Relaxed point defects in Na3K3Zn2Be4P6 (C2/m)

Each is one defect in a periodic cell, named by the atoms that it adds and removes. Nearby atoms may have rearranged, and its site needn't be the most stable one. Unless it was free, the lattice is the bulk crystal's, which may come from another functional.

P in place of one Na atom (Be12K9Na8P19Zn6, charge -4), loosely relaxed in r2SCAN:
54
Lattice="9.91 -5.7221 0.008 9.91 5.7221 0.008 6.5978 0 9.4878" pbc="T T T"
Na 3.289 1.872 0.047
Na 6.496 -3.658 0.081
Na 3.303 -1.861 0.053
Na 6.557 -0.002 0.074
Na 6.508 3.661 0.089
Zn 17.797 0.006 1.761
P 8.722 -0.011 2.026
Zn 11.033 -0.001 2.007
P 12.181 -2.012 2.108
P 12.194 2.011 2.093
Be 10.996 -3.838 2.181
P 5.585 -2.022 2.201
Be 7.746 -1.93 2.196
Be 14.336 -1.893 2.182
P 2.086 -0.008 2.183
Be 7.748 1.908 2.197
Be 14.335 1.87 2.172
P 5.596 2.026 2.22
Be 11.003 3.813 2.176
P 15.32 -0.007 2.303
P 8.913 -3.654 2.457
Zn 4.412 -0.001 2.513
P 8.906 3.655 2.454
K 7.013 0.008 4.646
K 13.075 -3.573 4.692
K 13.078 3.561 4.69
K 16.512 -1.907 4.798
K 9.981 -1.847 4.839
K 13.207 0.002 4.799
K 19.915 0.004 4.838
K 9.985 1.848 4.835
K 16.497 1.925 4.797
P 4.555 -0.003 5.958
P 17.585 -3.705 7.259
P 14.241 -2.058 7.348
P 17.572 3.712 7.268
Be 15.296 -4.145 7.354
P 20.921 -1.998 7.39
Be 12.131 -1.884 7.409
Be 18.76 -1.915 7.37
P 11.135 0.015 7.413
Zn 15.403 -0.005 7.438
P 17.761 0.01 7.372
Zn 22.439 0 7.414
Be 12.132 1.916 7.421
Be 18.752 1.94 7.382
P 14.258 2.049 7.366
P 20.93 2.01 7.394
Be 15.328 4.153 7.357
Zn 8.767 0.003 7.455
P 24.536 0.007 8.829
Na 19.973 0.002 9.435
Na 16.429 -2.204 9.453
Na 16.431 2.182 9.458

P in place of one Na atom (Be12K9Na8P19Zn6, charge +1, atomic moments summing to 0.5 μB), loosely relaxed in r2SCAN:
54
Lattice="9.91 -5.7221 0.008 9.91 5.7221 0.008 6.5978 0 9.4878" pbc="T T T"
Na 13.177 0.041 0.017
Na 13.243 3.772 0.022
Na 13.321 -3.768 0.054
P 10.214 -2.692 0.162
P 8.896 -3.627 1.755
Be 11.127 -3.774 1.971
Zn 17.62 -0.023 1.988
Be 7.705 -1.819 2.051
P 2.106 -0.001 2.092
Zn 4.433 0.023 2.134
Zn 10.99 0.003 2.099
Be 11.037 3.814 2.122
P 5.585 -1.998 2.221
Be 14.368 -1.883 2.185
P 8.679 0.044 2.247
P 15.327 0.041 2.177
Be 7.709 1.93 2.183
Be 14.322 1.925 2.154
P 5.591 2.047 2.176
P 12.193 2.028 2.162
P 8.892 3.735 2.186
P 12.237 -1.959 2.292
K 13.191 -3.846 4.742
K 9.881 -1.903 4.697
K 19.832 0.043 4.695
K 9.935 1.908 4.729
K 16.506 -1.902 4.786
K 6.569 0.025 4.788
K 13.212 0.04 4.765
K 16.468 1.892 4.778
K 13.202 3.84 4.752
P 14.166 -1.994 7.224
P 20.807 -2.02 7.318
Be 12.052 -1.874 7.28
P 11.078 0.041 7.306
P 17.723 0.043 7.253
Be 12.089 1.929 7.349
Be 18.695 1.938 7.305
P 14.231 2.006 7.334
P 20.823 2.033 7.296
P 17.505 3.718 7.292
Be 18.702 -1.81 7.431
Zn 15.409 -0.042 7.408
Zn 21.967 0.011 7.37
P 24.298 0.008 7.407
Be 15.371 3.822 7.373
Be 15.272 -3.766 7.468
Zn 8.785 -0.032 7.495
P 17.473 -3.661 7.737
Na 13.093 -3.73 9.426
Na 13.223 0.026 9.464
Na 16.499 1.89 9.48
Na 13.177 3.76 9.459
Na 16.507 5.548 9.493

P in place of one Na atom (Be12K9Na8P19Zn6, charge -1, atomic moments summing to 0.5 μB), relaxed in r2SCAN:
54
Lattice="9.91 -5.7221 0.008 9.91 5.7221 0.008 6.5978 0 9.4878" pbc="T T T"
Na 13.15 -3.834 0.02
Na 9.906 -2.068 0.022
Na 13.212 -0.001 0.012
Na 9.893 2.063 0.032
Na 13.166 3.838 0.024
Na 6.595 -3.724 0.068
Na 6.621 -0.001 0.059
Na 6.614 3.723 0.077
Zn 17.732 -0.002 1.988
Be 14.328 -1.91 2.121
P 8.706 -0.004 2.148
Zn 11.02 0.002 2.096
P 15.329 -0.006 2.098
Be 14.327 1.893 2.114
Be 10.993 -3.834 2.171
P 5.569 -2.012 2.192
P 12.182 -2.011 2.154
Be 7.725 -1.913 2.193
P 2.077 -0.004 2.199
Zn 4.392 0.004 2.178
Be 7.724 1.899 2.207
P 5.578 2.018 2.209
P 12.193 2.019 2.152
Be 10.999 3.814 2.174
P 8.888 -3.659 2.351
P 8.88 3.663 2.37
K 13.192 -3.713 4.706
K 6.717 0.001 4.683
K 19.786 0.002 4.734
K 13.204 3.721 4.703
K 9.957 -1.862 4.778
K 16.501 -1.876 4.756
K 13.249 0.002 4.761
K 9.971 1.855 4.773
K 16.501 1.881 4.753
P 24.293 0.012 6.802
P 17.613 -3.686 7.183
P 17.587 3.686 7.221
Be 18.731 -1.897 7.328
Zn 21.943 -0.012 7.305
Be 18.729 1.917 7.341
Be 15.459 -3.876 7.428
P 14.258 -2.039 7.411
P 20.872 -2.045 7.356
Be 12.146 -1.89 7.405
Zn 8.785 -0.001 7.381
P 11.146 0.001 7.373
P 17.754 0.009 7.353
Be 12.142 1.902 7.406
P 14.267 2.028 7.409
P 20.884 2.027 7.353
Be 15.453 3.895 7.433
Zn 15.427 -0.004 7.456
P 25.139 0.035 8.801

P in place of one Na atom (Be12K9Na8P19Zn6, charge -3, atomic moments summing to 0.4 μB), loosely relaxed in r2SCAN:
54
Lattice="9.91 -5.7221 0.008 9.91 5.7221 0.008 6.5978 0 9.4878" pbc="T T T"
Na 13.173 -3.838 0.022
Na 3.281 -1.884 0.022
Na 6.59 0.002 0.041
Na 6.524 -3.666 0.09
Na 6.539 3.67 0.099
Zn 17.723 0.001 1.904
Zn 11.031 0 2.046
P 12.169 -2.02 2.125
P 8.718 -0.011 2.066
P 12.183 2.02 2.123
Be 10.984 -3.845 2.158
P 5.572 -2.02 2.206
Be 7.733 -1.922 2.187
Be 14.32 -1.901 2.176
P 2.078 -0.009 2.182
Be 7.733 1.9 2.191
Be 14.321 1.877 2.17
P 5.582 2.023 2.221
Be 10.992 3.819 2.157
Zn 4.397 -0.002 2.305
P 15.309 -0.009 2.278
P 8.888 -3.666 2.381
P 8.88 3.663 2.382
K 6.903 0.002 4.64
K 13.135 -3.654 4.691
K 13.137 3.645 4.696
K 9.974 -1.869 4.809
K 16.512 -1.906 4.801
K 13.212 0 4.798
K 19.893 0.007 4.816
K 9.975 1.869 4.81
K 16.503 1.917 4.798
P 4.552 0.002 6.301
P 17.608 -3.694 7.26
P 17.598 3.696 7.262
Be 15.389 -4.008 7.407
P 14.259 -2.05 7.371
P 20.919 -2.007 7.392
Be 12.144 -1.886 7.4
Be 18.767 -1.903 7.367
Zn 8.779 -0.001 7.424
P 11.146 0.014 7.391
Zn 15.422 -0.001 7.436
P 17.773 0.012 7.369
Zn 22.267 -0.003 7.409
Be 12.145 1.913 7.406
Be 18.764 1.928 7.376
P 14.277 2.047 7.378
P 20.935 2.013 7.395
Be 15.405 4.028 7.409
P 24.587 0.015 8.704
Na 16.471 -2.127 9.47
Na 19.929 0 9.467
Na 16.469 2.123 9.47

P in place of one Be atom (Be11K9Na9P19Zn6, charge +3), loosely relaxed in r2SCAN:
54
Lattice="9.91 -5.7221 0.008 9.91 5.7221 0.008 6.5978 0 9.4878" pbc="T T T"
Be 11.007 -3.908 2.139
Be 7.707 -1.904 2.136
Zn 4.334 -0.092 2.104
P 8.648 0.01 2.145
P 15.322 0.012 2.144
Zn 17.737 0.003 2.116
Zn 10.962 0.099 2.105
Be 7.747 1.949 2.13
Be 14.242 1.936 2.139
Be 11.001 3.794 2.135
P 8.9 -3.657 2.176
P 5.58 -2.037 2.167
P 12.163 -2.006 2.168
P 14.313 -1.897 2.21
P 2.065 -0.027 2.152
P 5.54 2.01 2.162
P 12.17 2.029 2.179
P 8.873 3.71 2.173
K 13.18 -3.869 4.831
K 9.884 -1.881 4.8
K 16.557 -1.903 4.835
K 6.603 -0.023 4.795
K 13.183 0.042 4.831
K 19.829 -0.019 4.818
K 9.908 1.924 4.806
K 16.532 1.91 4.801
K 13.186 3.815 4.807
P 14.241 -2.018 7.287
Be 12.095 -1.914 7.348
P 14.25 2.013 7.33
P 20.857 2.012 7.341
P 17.543 3.7 7.326
Be 15.412 -3.825 7.355
P 17.556 -3.711 7.353
P 20.847 -2.019 7.417
Be 18.708 -1.914 7.398
Zn 8.794 -0.019 7.358
P 11.12 0.005 7.369
Zn 15.403 -0.007 7.356
P 17.726 0.006 7.368
Zn 22.011 -0.014 7.403
P 24.337 0.007 7.375
Be 12.104 1.9 7.388
Be 18.709 1.9 7.359
Be 15.405 3.809 7.352
Na 13.231 -3.748 9.403
Na 16.442 -1.918 9.41
Na 13.235 -0.057 9.407
Na 6.624 -0.008 9.416
Na 19.789 0.069 9.396
Na 9.857 1.863 9.39
Na 16.487 1.944 9.428
Na 13.276 3.798 9.392
Na 19.787 3.768 9.435

K in place of one P atom (Be12K10Na9P17Zn6, charge +2), loosely relaxed in r2SCAN:
54
Lattice="9.91 -5.7221 0.008 9.91 5.7221 0.008 6.5978 0 9.4878" pbc="T T T"
Na 6.614 0.037 0.025
Na 13.323 -3.666 0.057
K 11.381 5.017 1.37
Zn 11.051 0.073 2.144
P 8.982 -3.729 2.197
Be 11.024 -3.43 2.225
P 5.651 -1.981 2.202
Be 7.789 -1.895 2.155
P 12.276 -1.858 2.207
Be 14.416 -1.856 2.186
P 8.736 0.03 2.192
P 15.425 0.013 2.187
Zn 17.711 -0.002 2.21
Zn 4.407 0.067 2.226
Be 7.644 1.859 2.213
Be 14.516 1.901 2.203
P 12.365 1.996 2.179
P 5.581 2.051 2.189
Be 10.502 2.539 2.349
P 8.813 3.595 2.364
K 13.224 -3.754 4.741
K 16.515 -1.884 4.819
K 9.892 -1.829 4.849
K 6.626 0.012 4.785
K 13.236 0.045 4.804
K 16.581 1.956 4.837
K 13.215 3.815 4.777
K 19.836 0.007 4.852
K 9.809 1.822 5.076
P 24.305 0.048 7.212
Be 15.387 -3.744 7.275
P 14.234 -1.983 7.298
Be 12.122 -1.87 7.332
Zn 22.003 0.023 7.342
P 20.862 2.036 7.292
P 14.248 2.051 7.324
P 17.54 -3.672 7.43
P 20.847 -1.993 7.38
Be 18.712 -1.856 7.429
Zn 15.396 0.022 7.351
P 17.73 0.043 7.385
Be 12.115 1.946 7.402
Be 18.717 1.957 7.436
Be 15.4 3.872 7.367
Zn 8.801 0.027 7.521
P 11.131 0.028 7.452
P 17.538 3.751 7.516
Na 16.137 -5.397 9.218
Na 16.375 1.877 9.302
Na 13.222 -3.756 9.445
Na 10.27 -2.058 9.422
Na 16.502 -1.842 9.449
Na 19.871 0.017 9.481
Na 13.2 3.803 9.484

K in place of one P atom (Be12K10Na9P17Zn6, charge +4), relaxed in r2SCAN:
54
Lattice="9.91 -5.7221 0.008 9.91 5.7221 0.008 6.5978 0 9.4878" pbc="T T T"
K 5.532 2.139 1.359
Zn 4.036 -0.632 2.128
Zn 11.039 0.052 2.127
Be 11.019 3.798 2.143
Be 10.922 -3.835 2.178
P 8.86 -3.72 2.171
P 5.642 -2.079 2.208
P 12.058 -2.058 2.219
Be 7.733 -1.989 2.175
Be 13.776 -1.154 2.219
P 8.699 -0.116 2.179
P 1.974 0.028 2.164
Zn 17.634 0.036 2.164
P 15.327 0.052 2.167
Be 8.554 1.824 2.183
Be 14.291 1.922 2.151
P 12.19 2.051 2.176
P 8.879 3.765 2.185
K 13.111 -3.836 4.806
K 9.906 -1.877 4.803
K 16.523 -1.845 4.821
K 6.642 -0.066 4.784
K 19.82 -0.037 4.829
K 16.471 1.867 4.824
K 13.133 0.111 4.99
K 10.014 1.926 4.966
K 13.153 3.719 4.955
Be 15.406 -3.799 7.248
P 17.542 -3.708 7.24
P 14.232 -2.025 7.24
P 24.34 0.019 7.232
Zn 8.785 -0.018 7.34
P 17.724 0.001 7.307
Be 18.706 1.908 7.273
P 20.848 2.011 7.269
P 17.539 3.696 7.252
Be 15.422 3.821 7.331
Be 12.089 -1.906 7.365
Be 18.713 -1.891 7.383
Zn 15.411 -0.005 7.379
Zn 22.001 0.009 7.353
P 14.243 2.009 7.544
P 20.852 -2.025 7.576
P 11.108 0.007 7.601
Be 12.102 1.912 7.565
Na 19.388 -3.833 9.346
Na 23.37 -1.562 9.275
Na 6.583 0.03 9.347
Na 19.797 0.132 9.287
Na 16.616 1.941 9.286
Na 19.705 3.681 9.268
Na 13.216 -3.788 9.365
Na 16.484 -1.956 9.386
Na 13.361 -0.356 9.371

K in place of one P atom (Be12K10Na9P17Zn6, charge +3, atomic moments summing to 0.4 μB), relaxed in r2SCAN:
54
Lattice="9.91 -5.7221 0.008 9.91 5.7221 0.008 6.5978 0 9.4878" pbc="T T T"
K 5.617 2.244 1.138
Zn 11.024 0.025 2.119
Be 11.015 3.779 2.141
Be 10.921 -3.877 2.186
P 8.846 -3.741 2.171
P 5.595 -2.087 2.188
P 12.042 -2.07 2.201
Be 7.696 -2.007 2.183
Zn 4.185 -0.375 2.218
P 8.698 -0.133 2.162
P 1.995 -0.012 2.155
P 15.306 0.027 2.176
Zn 17.619 0.007 2.193
Be 14.273 1.903 2.151
P 12.171 2.02 2.187
P 8.872 3.732 2.187
Be 13.841 -1.305 2.274
Be 8.39 1.804 2.255
K 6.627 -0.035 4.749
K 13.152 -3.828 4.767
K 9.897 -1.892 4.793
K 16.5 -1.893 4.8
K 19.815 -0.032 4.82
K 16.474 1.873 4.817
K 10.004 1.919 4.934
K 13.167 3.751 4.886
K 13.144 0.1 4.952
P 24.347 0.03 7.221
Be 15.411 -3.791 7.268
P 17.546 -3.706 7.268
P 14.23 -2.022 7.262
Zn 8.785 -0.018 7.344
P 17.724 0.005 7.319
Zn 22.002 0.019 7.334
Be 18.707 1.914 7.309
P 20.848 2.018 7.289
P 17.541 3.698 7.279
Be 15.429 3.83 7.314
Be 12.09 -1.903 7.354
Be 18.712 -1.887 7.383
Zn 15.408 -0.001 7.383
P 20.853 -2.019 7.533
P 11.114 0.014 7.542
Be 12.105 1.92 7.496
P 14.243 2.022 7.499
Na 23.406 -1.508 9.254
Na 19.799 0.103 9.345
Na 13.199 -3.788 9.395
Na 19.402 -3.843 9.377
Na 16.483 -1.955 9.418
Na 13.326 -0.37 9.398
Na 6.589 0.024 9.384
Na 16.581 1.939 9.352
Na 19.756 3.733 9.378

K in place of one P atom (Be12K10Na9P17Zn6, charge +1, atomic moments summing to 0.4 μB), loosely relaxed in r2SCAN:
54
Lattice="9.91 -5.7221 0.008 9.91 5.7221 0.008 6.5978 0 9.4878" pbc="T T T"
Na 9.949 -1.884 0.011
Na 16.486 -1.922 0.027
Na 13.304 -0.016 0.014
Na 13.32 -3.659 0.072
Na 6.573 0.031 0.051
K 11.321 5.04 1.309
Zn 11.062 0.047 2.149
P 9.003 -3.745 2.173
P 5.65 -1.967 2.233
Be 7.785 -1.935 2.159
P 12.29 -1.881 2.214
Be 14.418 -1.854 2.214
P 8.74 0.003 2.185
P 15.427 0.016 2.188
Zn 17.717 0.007 2.214
Zn 4.303 0.088 2.196
Be 7.64 1.834 2.223
Be 14.53 1.908 2.208
P 5.58 2.048 2.203
P 12.365 1.983 2.17
Be 11.071 -3.493 2.342
Be 10.54 2.586 2.359
P 8.818 3.573 2.387
K 13.241 -3.739 4.75
K 9.896 -1.862 4.82
K 16.498 -1.865 4.801
K 6.611 -0.004 4.758
K 13.258 0.039 4.788
K 19.855 0.031 4.816
K 16.589 1.955 4.84
K 13.198 3.833 4.756
K 9.806 1.799 5.036
P 24.307 0.047 7.224
Be 15.375 -3.732 7.26
P 14.238 -1.964 7.299
P 20.85 -1.988 7.342
Be 12.123 -1.873 7.319
Zn 22.003 0.029 7.348
P 20.856 2.04 7.319
P 14.243 2.055 7.328
P 17.526 -3.664 7.363
Be 18.713 -1.859 7.399
P 11.141 0.024 7.383
Zn 15.403 0.027 7.373
P 17.74 0.042 7.397
Be 12.11 1.945 7.374
Be 15.398 3.872 7.374
Zn 8.809 0.043 7.512
Be 18.714 1.962 7.451
P 17.539 3.764 7.519
Na 16.138 -5.325 9.218
Na 16.366 1.875 9.337
Na 10.273 -2.017 9.445
Na 13.217 -3.737 9.46

K in place of one Zn atom (Be12K10Na9P18Zn5, charge -1), loosely relaxed in r2SCAN:
54
Lattice="9.91 -5.7221 0.008 9.91 5.7221 0.008 6.5978 0 9.4878" pbc="T T T"
Na 13.024 3.533 0.029
Na 9.89 -1.949 0.074
Na 13.218 -0.01 0.072
Na 19.823 -0.017 0.103
Na 9.888 1.937 0.067
Na 16.49 1.951 0.103
Na 6.582 3.742 0.122
K 4.506 0.109 0.952
P 15.284 -0.009 2.08
Zn 17.608 -0.007 2.133
P 8.86 3.7 2.14
Be 10.953 -3.859 2.203
P 8.862 -3.708 2.184
Be 7.681 -1.973 2.209
P 12.155 -2.02 2.217
Be 14.351 -1.897 2.24
P 8.664 -0.01 2.17
Zn 10.995 -0.002 2.155
Be 7.679 1.949 2.241
Be 14.341 1.871 2.203
Be 10.961 3.831 2.196
P 1.937 -0.006 2.273
P 12.164 2.014 2.255
P 5.623 -2.155 2.369
P 5.655 2.193 2.561
K 13.273 3.934 4.62
K 13.232 -3.912 4.669
K 9.891 -1.913 4.73
K 6.521 -0.023 4.672
K 13.236 -0.009 4.715
K 9.886 1.899 4.725
K 16.589 -1.789 4.81
K 19.795 -0.007 4.757
K 16.542 1.84 4.765
P 17.555 -3.707 7.321
P 14.25 -2.036 7.309
P 20.849 -2.034 7.328
Be 12.115 -1.908 7.337
Be 18.72 -1.892 7.333
P 11.131 -0.003 7.255
Zn 15.44 -0.007 7.328
Be 12.113 1.908 7.335
Be 18.726 1.906 7.345
P 14.257 2.008 7.324
P 20.865 2.005 7.328
P 17.546 3.679 7.331
Be 15.414 -3.822 7.366
Zn 8.796 -0.015 7.371
P 17.751 0.005 7.366
Zn 22.028 -0.016 7.409
P 24.347 -0.004 7.398
Be 15.414 3.822 7.378
Na 13.585 -0.073 9.383
Na 19.511 -3.506 9.455

Na in place of one P atom (Be12K9Na10P17Zn6, charge +2), relaxed in r2SCAN:
54
Lattice="9.91 -5.7221 0.008 9.91 5.7221 0.008 6.5978 0 9.4878" pbc="T T T"
Na 11.534 5.371 2.013
Be 10.954 -3.373 2.132
Be 7.758 -1.859 2.122
Be 14.408 -1.862 2.14
Zn 4.488 0.042 2.109
P 8.723 0.029 2.139
Zn 17.679 0.035 2.134
Zn 11.021 0.065 2.103
Be 7.687 1.877 2.133
P 8.936 -3.696 2.168
P 5.63 -1.993 2.162
P 12.273 -1.867 2.167
P 15.396 0.015 2.16
Be 14.479 1.904 2.151
P 12.353 1.978 2.193
P 5.599 2.057 2.16
Be 10.676 2.937 2.189
P 8.856 3.692 2.189
K 13.232 -3.77 4.737
K 16.528 -1.905 4.785
K 9.895 -1.841 4.825
K 6.623 0.009 4.773
K 13.223 0.011 4.784
K 16.552 1.934 4.793
K 13.262 3.794 4.789
K 19.754 0.023 4.882
K 9.843 1.82 4.927
Be 15.397 -3.789 7.31
P 14.232 -2.016 7.285
P 20.845 -2.015 7.311
Be 12.109 -1.892 7.336
Zn 15.391 -0.007 7.321
Zn 22.006 0.006 7.323
P 24.318 0.015 7.266
P 14.244 2.018 7.297
P 20.853 2.019 7.304
Be 15.401 3.832 7.335
P 17.544 -3.7 7.381
Be 18.708 -1.892 7.386
P 11.124 0.01 7.4
P 17.721 0.013 7.37
Be 12.105 1.92 7.353
Be 18.706 1.929 7.393
P 17.536 3.716 7.413
Zn 8.799 0.003 7.471
Na 16.317 -5.635 9.267
Na 16.387 1.862 9.291
Na 13.218 -3.772 9.415
Na 10.041 -2.015 9.421
Na 16.469 -1.862 9.388
Na 13.227 0.008 9.43
Na 19.865 0.005 9.437
Na 13.193 3.796 9.419
Na 19.873 -3.708 9.48

Na in place of one P atom (Be12K9Na10P17Zn6, charge +4), relaxed in r2SCAN:
54
Lattice="9.91 -5.7221 0.008 9.91 5.7221 0.008 6.5978 0 9.4878" pbc="T T T"
Na 1.733 -0.176 1.648
Be 7.757 -1.893 2.129
Zn 5.057 -0.002 2.064
P 8.674 0.004 2.146
Zn 17.608 -0.017 2.145
Zn 10.964 0.068 2.1
Be 7.67 1.859 2.137
P 8.868 -3.753 2.185
Be 10.709 -3.066 2.153
P 5.634 -2.112 2.187
P 12.26 -1.882 2.19
Be 14.363 -1.833 2.155
P 15.346 0.004 2.162
Be 14.408 1.853 2.16
P 12.314 2.017 2.202
P 5.57 2.125 2.197
Be 10.637 2.976 2.202
P 8.814 3.69 2.191
K 13.235 -3.754 4.794
K 16.54 -1.919 4.843
K 13.19 0.017 4.829
K 16.557 1.922 4.843
K 13.275 3.764 4.822
K 9.846 -1.803 4.934
K 6.706 -0.004 4.907
K 19.73 -0.003 4.873
K 9.827 1.794 4.967
P 24.307 0.009 7.22
Be 15.398 -3.798 7.323
P 14.241 -2.018 7.272
P 20.85 -2.018 7.271
Zn 15.415 -0.002 7.279
Zn 22 -0.003 7.281
P 14.253 2.011 7.294
P 20.86 2.008 7.252
Be 15.399 3.823 7.34
Be 12.117 -1.901 7.353
Be 18.714 -1.893 7.394
P 17.732 0.009 7.368
Be 12.115 1.92 7.371
Be 18.711 1.917 7.398
P 17.553 -3.716 7.491
P 11.122 0.006 7.543
P 17.54 3.713 7.511
Zn 8.8 -0.003 7.581
Na 26.089 0.035 9.244
Na 16.425 -1.828 9.296
Na 13.379 -0.008 9.271
Na 16.385 1.852 9.291
Na 13.199 -3.815 9.353
Na 19.947 -3.588 9.392
Na 19.864 0.005 9.385
Na 20.008 3.589 9.36
Na 13.189 3.82 9.363

Na in place of one P atom (Be12K9Na10P17Zn6, charge -2), loosely relaxed in r2SCAN:
54
Lattice="9.91 -5.7221 0.008 9.91 5.7221 0.008 6.5978 0 9.4878" pbc="T T T"
Na 3.355 -1.874 0.022
Na 6.584 -0.068 0.05
Na 15.287 -3.255 1.935
P 2.05 -0.069 2.001
P 15.293 -0.011 1.986
Be 7.979 1.802 2.001
Be 10.973 -3.895 2.137
P 8.854 -3.766 2.147
P 5.582 -2.064 2.104
P 12.11 -2.102 2.122
Be 7.69 -2.007 2.107
P 8.715 -0.097 2.141
Zn 11.031 -0.045 2.122
Be 14.329 1.891 2.052
P 12.186 1.981 2.143
Be 11.016 3.783 2.1
Zn 17.604 -0.038 2.189
P 8.859 3.662 2.238
Zn 4.431 -0.006 2.505
Be 13.926 -1.362 2.646
K 9.904 -1.948 4.717
K 6.677 -0.052 4.741
K 19.858 0.005 4.71
K 16.472 1.825 4.688
K 9.948 1.89 4.75
K 13.201 3.865 4.739
K 13.154 -3.755 4.805
K 16.49 -1.905 4.78
K 13.101 0.194 4.918
P 17.565 3.677 7.234
Be 15.409 -3.803 7.349
P 17.551 -3.719 7.285
P 20.86 -2.02 7.346
Be 18.736 -1.911 7.324
Zn 8.804 -0.026 7.333
Zn 15.417 -0.002 7.345
P 17.758 -0.005 7.296
Be 18.73 1.905 7.315
P 14.285 2.031 7.261
P 20.854 2.012 7.311
Be 15.445 3.81 7.27
P 14.252 -2.015 7.378
Be 12.114 -1.911 7.371
P 11.129 -0.015 7.362
Zn 22.028 0.007 7.371
P 24.371 0.013 7.362
Be 12.125 1.916 7.555
Na 13.396 3.888 9.336
Na 19.825 -0.062 9.445
Na 9.76 1.848 9.419
Na 16.578 1.93 9.404
Na 13.228 -3.816 9.452
Na 16.486 -1.97 9.47
Na 16.479 5.715 9.472

Na in place of one P atom (Be12K9Na10P17Zn6, charge +1, atomic moments summing to 0.3 μB), relaxed in r2SCAN:
54
Lattice="9.91 -5.7221 0.008 9.91 5.7221 0.008 6.5978 0 9.4878" pbc="T T T"
Na 11.571 5.374 2.049
Be 7.752 -1.875 2.13
Be 14.399 -1.858 2.149
Zn 4.438 0.049 2.14
P 8.719 0.027 2.129
Zn 17.681 0.044 2.128
Zn 11.024 0.053 2.101
Be 7.676 1.875 2.129
Be 14.477 1.91 2.144
P 8.936 -3.694 2.164
Be 10.987 -3.437 2.179
P 5.623 -1.985 2.171
P 12.273 -1.879 2.166
P 15.393 0.017 2.152
P 12.347 1.977 2.173
P 5.589 2.063 2.158
Be 10.682 2.959 2.2
P 8.849 3.689 2.184
K 13.235 -3.759 4.754
K 9.9 -1.864 4.803
K 16.517 -1.89 4.767
K 6.604 0.005 4.757
K 13.244 0.007 4.762
K 16.545 1.921 4.788
K 13.254 3.789 4.798
K 19.759 0.032 4.879
K 9.838 1.827 4.914
Be 15.403 -3.788 7.306
P 17.541 -3.694 7.311
P 14.237 -2.014 7.29
P 20.841 -2.018 7.32
Be 12.112 -1.888 7.319
P 11.133 0.01 7.307
Zn 15.391 -0.007 7.333
Zn 22.005 0.005 7.338
P 24.32 0.017 7.303
Be 12.105 1.918 7.336
P 14.246 2.02 7.305
P 20.856 2.022 7.331
Be 15.403 3.836 7.341
Be 18.706 -1.891 7.372
P 17.721 0.016 7.372
Be 18.711 1.932 7.392
P 17.535 3.711 7.372
Zn 8.804 0.006 7.476
Na 16.37 -5.61 9.284
Na 16.395 1.872 9.299
Na 13.227 -3.763 9.425
Na 10.045 -1.96 9.423
Na 16.499 -1.897 9.411
Na 13.178 0.002 9.446
Na 19.868 -0.002 9.449
Na 13.179 3.807 9.434
Na 19.855 -3.743 9.495

Na in place of one P atom (Be12K9Na10P17Zn6, charge +3, atomic moments summing to 0.3 μB), loosely relaxed in r2SCAN:
54
Lattice="9.91 -5.7221 0.008 9.91 5.7221 0.008 6.5978 0 9.4878" pbc="T T T"
Na 1.749 -0.267 1.829
Be 10.828 -3.232 2.148
Be 7.75 -1.868 2.124
Zn 4.785 0.02 2.103
P 8.695 0.022 2.141
Zn 17.637 0.015 2.142
Zn 10.987 0.068 2.101
Be 7.679 1.874 2.133
P 8.886 -3.71 2.175
P 5.628 -2.055 2.171
P 12.261 -1.866 2.181
Be 14.376 -1.846 2.151
P 15.362 0.009 2.16
Be 14.433 1.877 2.158
P 12.327 1.997 2.194
P 5.588 2.101 2.178
Be 10.662 2.985 2.199
P 8.83 3.7 2.185
K 13.23 -3.774 4.755
K 16.535 -1.913 4.817
K 6.674 0.003 4.847
K 13.203 0.014 4.808
K 16.551 1.928 4.82
K 13.265 3.785 4.803
K 9.864 -1.819 4.879
K 19.753 0.008 4.863
K 9.832 1.807 4.946
P 24.316 0.01 7.244
Be 15.399 -3.795 7.32
P 14.237 -2.019 7.279
P 20.847 -2.017 7.295
Be 12.114 -1.899 7.341
Zn 15.402 -0.004 7.3
Zn 22.005 0 7.299
P 14.246 2.015 7.297
P 20.856 2.011 7.273
Be 15.402 3.825 7.34
P 17.549 -3.711 7.444
Be 18.712 -1.894 7.39
P 17.726 0.008 7.36
Be 12.108 1.919 7.363
Be 18.709 1.92 7.391
Zn 8.8 -0.002 7.526
P 11.123 0.005 7.469
P 17.54 3.712 7.464
Na 16.444 -1.845 9.343
Na 13.306 -0.004 9.345
Na 26.156 0.049 9.27
Na 16.386 1.855 9.297
Na 13.203 -3.804 9.381
Na 19.915 -3.647 9.437
Na 19.856 0.004 9.409
Na 19.986 3.631 9.388
Na 13.189 3.812 9.389

Na in place of one P atom (Be12K9Na10P17Zn6, charge -1, atomic moments summing to 0.5 μB), relaxed in r2SCAN:
54
Lattice="9.91 -5.7221 0.008 9.91 5.7221 0.008 6.5978 0 9.4878" pbc="T T T"
Na 6.613 -0.067 0.028
Na 15.336 -3.318 1.901
P 2.051 -0.047 2.044
Be 10.961 -3.896 2.125
P 5.582 -2.056 2.117
P 12.084 -2.087 2.092
Be 7.697 -1.985 2.119
Zn 11.028 -0.021 2.116
P 15.298 0.015 2.051
Be 7.994 1.804 2.084
Be 14.316 1.907 2.082
Be 11.011 3.79 2.116
P 8.853 -3.756 2.157
P 8.721 -0.102 2.153
Zn 17.616 -0.04 2.157
P 12.181 2.003 2.16
P 8.87 3.677 2.211
Zn 4.392 -0.06 2.383
Be 13.922 -1.398 2.563
K 9.911 -1.937 4.733
K 6.635 -0.03 4.74
K 19.839 -0.012 4.742
K 16.505 1.871 4.715
K 13.17 -3.779 4.777
K 16.482 -1.909 4.791
K 9.932 1.892 4.776
K 13.199 3.844 4.772
K 13.152 0.148 4.916
Be 15.415 -3.806 7.348
P 17.553 -3.717 7.296
Be 18.732 -1.907 7.34
Zn 8.803 -0.025 7.324
P 17.749 -0.001 7.303
Be 18.73 1.904 7.319
P 14.28 2.023 7.287
P 20.859 2.008 7.312
P 17.563 3.677 7.251
Be 15.444 3.815 7.284
P 14.251 -2.025 7.359
P 20.859 -2.031 7.365
Be 12.115 -1.907 7.357
P 11.124 -0.016 7.353
Zn 15.42 -0.001 7.368
Zn 22.021 -0.002 7.371
P 24.361 0.011 7.353
Be 12.124 1.909 7.539
Na 13.41 3.886 9.327
Na 13.222 -3.801 9.449
Na 6.588 -0.01 9.438
Na 19.824 -0.041 9.44
Na 9.758 1.855 9.395
Na 16.564 1.934 9.407
Na 16.482 -1.957 9.458
Na 9.933 -1.899 9.481
